Relaxed structures: P-3m1 TiSe2(0001) on C2/c Ta6S(10-1)

15 cells of TiSe2(0001) on 2 of Ta6S(10-1), with [11-20] along [010]; the film is strained by −1.2% and −2.9% in the plane and +1.8% along its normal. The learned potential PET-MAD placed the film on the substrate, for up to three pairs of terminations. DFT then relaxed up to 6 Å on each side of the interface, with the rest of the substrate held and the rest of the film rigid, and the same atoms of each slab alone.

The interface (16 S, 60 Se, 96 Ta and 30 Ti atoms), relaxed in r2SCAN+rVV10:
202
Lattice="-10.5127 0 0 -5.2564 -14.9043 0 0 0 35.84" pbc="T T F"
Ta -8.85 -7.665 6.871
Ta -3.593 -7.665 6.871
Ta -9.546 -0.214 6.874
Ta -4.29 -0.214 6.874
Ta -12.25 -13.771 6.966
Ta -6.994 -13.771 6.966
Ta -11.4 -6.321 6.963
Ta -6.144 -6.321 6.963
S -12.723 -11.238 7.121
S -7.467 -11.238 7.121
S -10.934 -3.788 7.121
S -5.678 -3.788 7.121
Ta -11.415 -9.153 7.652
Ta -6.159 -9.153 7.652
Ta -6.978 -1.701 7.652
Ta -1.722 -1.701 7.652
Ta -14.848 -12.476 7.857
Ta -9.591 -12.476 7.857
Ta -8.8 -5.022 7.857
Ta -3.544 -5.022 7.857
Ta -8.872 -9.752 8.834
Ta -3.615 -9.752 8.834
Ta -9.519 -2.299 8.835
Ta -4.263 -2.299 8.835
Ta -12.711 -7.173 9.248
Ta -7.455 -7.173 9.248
Ta -13.564 -14.586 9.326
Ta -10.943 -14.627 9.252
Ta -8.308 -14.586 9.326
Ta -5.686 -14.627 9.252
Ta -10.09 -7.135 9.324
Ta -4.834 -7.135 9.324
Ta -12.2 -12.021 9.536
Ta -6.944 -12.021 9.536
Ta -11.45 -4.569 9.535
Ta -6.194 -4.569 9.535
Ta -11.379 -9.419 10.649
Ta -6.122 -9.419 10.649
Ta -7.021 -1.969 10.646
Ta -1.765 -1.969 10.646
Ta -9.719 -12.52 10.935
Ta -4.463 -12.52 10.935
Ta -8.675 -5.067 10.933
Ta -3.418 -5.067 10.933
S -13.598 -10.484 11.093
S -8.341 -10.484 11.093
S -10.055 -3.031 11.093
S -4.799 -3.031 11.093
Ta -8.694 -8.088 11.535
Ta -3.438 -8.088 11.535
Ta -9.706 -0.637 11.537
Ta -4.45 -0.637 11.537
Ta -12.193 -14.155 11.838
Ta -6.936 -14.155 11.838
Ta -11.461 -6.703 11.838
Ta -6.204 -6.703 11.838
Ta -12.193 -11.621 12.795
Ta -6.936 -11.621 12.795
Ta -11.461 -4.169 12.795
Ta -6.205 -4.169 12.795
Ta -9.722 -10.272 13.131
Ta -4.452 -10.258 13.118
Ta -8.681 -2.808 13.124
Ta -3.417 -2.805 13.121
S -10.079 -7.853 13.541
S -4.833 -7.84 13.516
S -3.067 -0.381 13.541
S -8.316 -0.381 13.556
Ta -14.951 -13.241 13.727
Ta -9.711 -13.237 13.744
Ta -8.689 -5.805 13.729
Ta -3.447 -5.794 13.708
Ta -12.281 -8.963 14
Ta -7.032 -8.94 13.992
Ta -6.106 -1.467 13.997
Ta -0.859 -1.498 14.018
Ta -6.151 -6.245 15.021
Ta -12.243 -13.717 15.125
Ta -6.979 -13.713 15.059
Ta -11.437 -6.312 15.093
Ta -10.069 -3.774 15.349
Ta -13.59 -11.183 15.403
Ta -8.336 -11.187 15.378
Ta -5.712 -11.161 15.405
Ta -4.805 -3.71 15.376
Ta -2.185 -3.737 15.445
Ta -10.97 -11.174 15.515
Ta -7.408 -3.713 15.464
Ta -9.566 -8.625 15.78
Ta -4.31 -8.589 15.761
Ta -8.843 -1.184 15.808
Ta -3.531 -1.143 15.8
Ta -14.938 -13.345 16.734
Ta -3.523 -5.939 16.695
Ta -9.586 -13.351 16.823
Ta -8.707 -5.945 16.757
Ta -7.007 -9.162 17.037
Ta -6.098 -1.615 16.965
Ta -12.326 -9.171 17.132
Ta -0.867 -1.798 17.111
S -10.822 -7.16 17.343
S -5.75 -7.05 17.252
S -7.414 -14.558 17.352
S -12.788 -14.508 17.387
Ta -7.029 -12.099 17.709
Ta -11.364 -4.737 17.709
Ta -5.946 -4.637 17.831
Ta -12.37 -12.021 17.868
Ta -4.486 -10.552 17.93
Ta -8.887 -3.303 17.866
Ta -3.561 -3.109 17.946
Ta -9.49 -10.696 18.067
Se -3.78 -5.522 19.414
Se -5.707 -2.426 19.419
Se -7.675 -5.526 19.59
Se -5.679 -8.716 19.724
Se -12.653 -8.599 19.819
Se -9.248 -8.616 19.81
Se -1.909 -2.275 19.753
Se -9.277 -14.32 20.042
Se -10.861 -5.493 20.049
Se -5.587 -14.273 20.136
Se -11.012 -11.555 20.106
Se -7.519 -11.485 20.099
Se -14.262 -11.595 20.152
Se -9.128 -2.266 20.168
Se -12.693 -14.435 20.398
Ti -5.654 -4.622 21.062
Ti -7.46 -7.62 21.312
Ti -3.916 -7.505 21.266
Ti -2.197 -4.396 21.289
Ti -3.777 -1.423 21.428
Ti -10.969 -7.589 21.488
Ti -5.647 -10.462 21.587
Ti -9.221 -10.441 21.618
Ti -9.17 -4.399 21.576
Ti -0.516 -1.419 21.643
Ti -7.45 -13.419 21.693
Ti -12.684 -10.415 21.763
Ti -10.893 -13.493 21.859
Ti -14.506 -13.394 21.878
Ti -7.593 -1.366 21.966
Se -5.701 -6.468 22.699
Se -4.044 -3.568 22.691
Se -12.762 -6.434 22.826
Se -9.131 -6.524 22.89
Se -7.277 -3.636 22.93
Se -7.415 -9.404 23.048
Se -11.009 -3.551 23.016
Se -3.981 -9.306 23.054
Se -10.919 -9.383 23.184
Se -5.559 -0.656 23.191
Se -2.254 -0.563 23.173
Se -12.666 -12.354 23.313
Se -9.166 -12.381 23.258
Se -5.755 -12.374 23.27
Se -9.306 -0.525 23.4
Se -12.722 -14.436 26.188
Se -9.218 -14.436 26.188
Se -5.714 -14.436 26.188
Se -14.474 -11.455 26.188
Se -10.97 -11.455 26.188
Se -7.466 -11.455 26.188
Se -12.722 -8.474 26.188
Se -9.218 -8.474 26.188
Se -5.714 -8.474 26.188
Se -10.97 -5.493 26.188
Se -7.466 -5.493 26.188
Se -3.962 -5.493 26.188
Se -9.218 -2.512 26.188
Se -5.714 -2.512 26.188
Se -2.21 -2.512 26.188
Ti -14.479 -13.441 27.736
Ti -10.975 -13.441 27.736
Ti -7.471 -13.441 27.736
Ti -12.727 -10.46 27.736
Ti -9.223 -10.46 27.736
Ti -5.718 -10.46 27.736
Ti -10.975 -7.479 27.736
Ti -7.47 -7.479 27.736
Ti -3.966 -7.479 27.736
Ti -9.223 -4.498 27.736
Ti -5.718 -4.498 27.736
Ti -2.214 -4.498 27.736
Ti -10.975 -1.517 27.736
Ti -7.47 -1.517 27.736
Ti -3.966 -1.517 27.736
Se -12.723 -12.464 29.281
Se -9.219 -12.464 29.281
Se -5.714 -12.464 29.281
Se -10.971 -9.483 29.281
Se -7.466 -9.483 29.281
Se -3.962 -9.483 29.281
Se -12.723 -6.502 29.281
Se -9.219 -6.502 29.281
Se -5.714 -6.502 29.281
Se -10.971 -3.521 29.281
Se -7.466 -3.521 29.281
Se -3.962 -3.521 29.281
Se -9.219 -0.54 29.281
Se -5.714 -0.54 29.281
Se -2.21 -0.54 29.281

The strained slab of P-3m1 TiSe2(0001) alone (60 Se and 30 Ti atoms), relaxed in r2SCAN+rVV10:
90
Lattice="-10.5127 0 0 -5.2564 -14.9043 0 0 0 22.4" pbc="T T F"
Se -12.697 -14.225 6.584
Se -9.193 -14.225 6.584
Se -5.688 -14.226 6.585
Se -14.448 -11.245 6.583
Se -10.944 -11.245 6.583
Se -7.44 -11.245 6.584
Se -12.696 -8.263 6.584
Se -9.192 -8.264 6.584
Se -5.688 -8.264 6.584
Se -10.944 -5.283 6.584
Se -7.439 -5.283 6.583
Se -3.935 -5.283 6.584
Se -9.193 -2.302 6.584
Se -5.688 -2.301 6.584
Se -2.184 -2.301 6.584
Ti -14.461 -13.233 8.141
Ti -10.956 -13.233 8.137
Ti -7.452 -13.232 8.136
Ti -12.712 -10.253 8.134
Ti -9.206 -10.252 8.139
Ti -5.702 -10.25 8.137
Ti -10.959 -7.273 8.139
Ti -7.456 -7.27 8.137
Ti -3.951 -7.271 8.139
Ti -9.207 -4.288 8.137
Ti -5.702 -4.29 8.137
Ti -2.197 -4.292 8.136
Ti -10.957 -1.308 8.14
Ti -7.451 -1.309 8.137
Ti -3.947 -1.311 8.139
Se -12.7 -12.254 9.681
Se -9.196 -12.255 9.681
Se -5.692 -12.255 9.681
Se -10.947 -9.274 9.681
Se -7.442 -9.274 9.681
Se -3.938 -9.274 9.681
Se -12.699 -6.293 9.681
Se -9.195 -6.293 9.681
Se -5.691 -6.293 9.681
Se -10.947 -3.313 9.681
Se -7.443 -3.313 9.681
Se -3.939 -3.313 9.681
Se -9.195 -0.332 9.682
Se -5.691 -0.332 9.682
Se -2.187 -0.331 9.682
Se -12.705 -14.238 12.672
Se -9.201 -14.238 12.672
Se -5.697 -14.238 12.672
Se -14.457 -11.258 12.672
Se -10.953 -11.258 12.672
Se -7.449 -11.258 12.672
Se -12.705 -8.277 12.672
Se -9.201 -8.277 12.672
Se -5.697 -8.277 12.672
Se -10.953 -5.296 12.672
Se -7.449 -5.296 12.672
Se -3.945 -5.296 12.672
Se -9.201 -2.315 12.672
Se -5.697 -2.315 12.672
Se -2.193 -2.315 12.672
Ti -14.462 -13.244 14.22
Ti -10.958 -13.244 14.22
Ti -7.454 -13.244 14.22
Ti -12.71 -10.263 14.22
Ti -9.206 -10.263 14.22
Ti -5.702 -10.263 14.22
Ti -10.958 -7.282 14.22
Ti -7.454 -7.282 14.22
Ti -3.949 -7.282 14.22
Ti -9.206 -4.301 14.22
Ti -5.702 -4.301 14.22
Ti -2.197 -4.301 14.22
Ti -10.958 -1.32 14.22
Ti -7.454 -1.32 14.22
Ti -3.949 -1.32 14.22
Se -12.706 -12.267 15.765
Se -9.202 -12.267 15.765
Se -5.697 -12.267 15.765
Se -10.954 -9.286 15.765
Se -7.449 -9.286 15.765
Se -3.945 -9.286 15.765
Se -12.706 -6.305 15.765
Se -9.202 -6.305 15.765
Se -5.697 -6.305 15.765
Se -10.954 -3.324 15.765
Se -7.45 -3.324 15.765
Se -3.945 -3.324 15.765
Se -9.202 -0.343 15.765
Se -5.697 -0.343 15.765
Se -2.193 -0.343 15.765
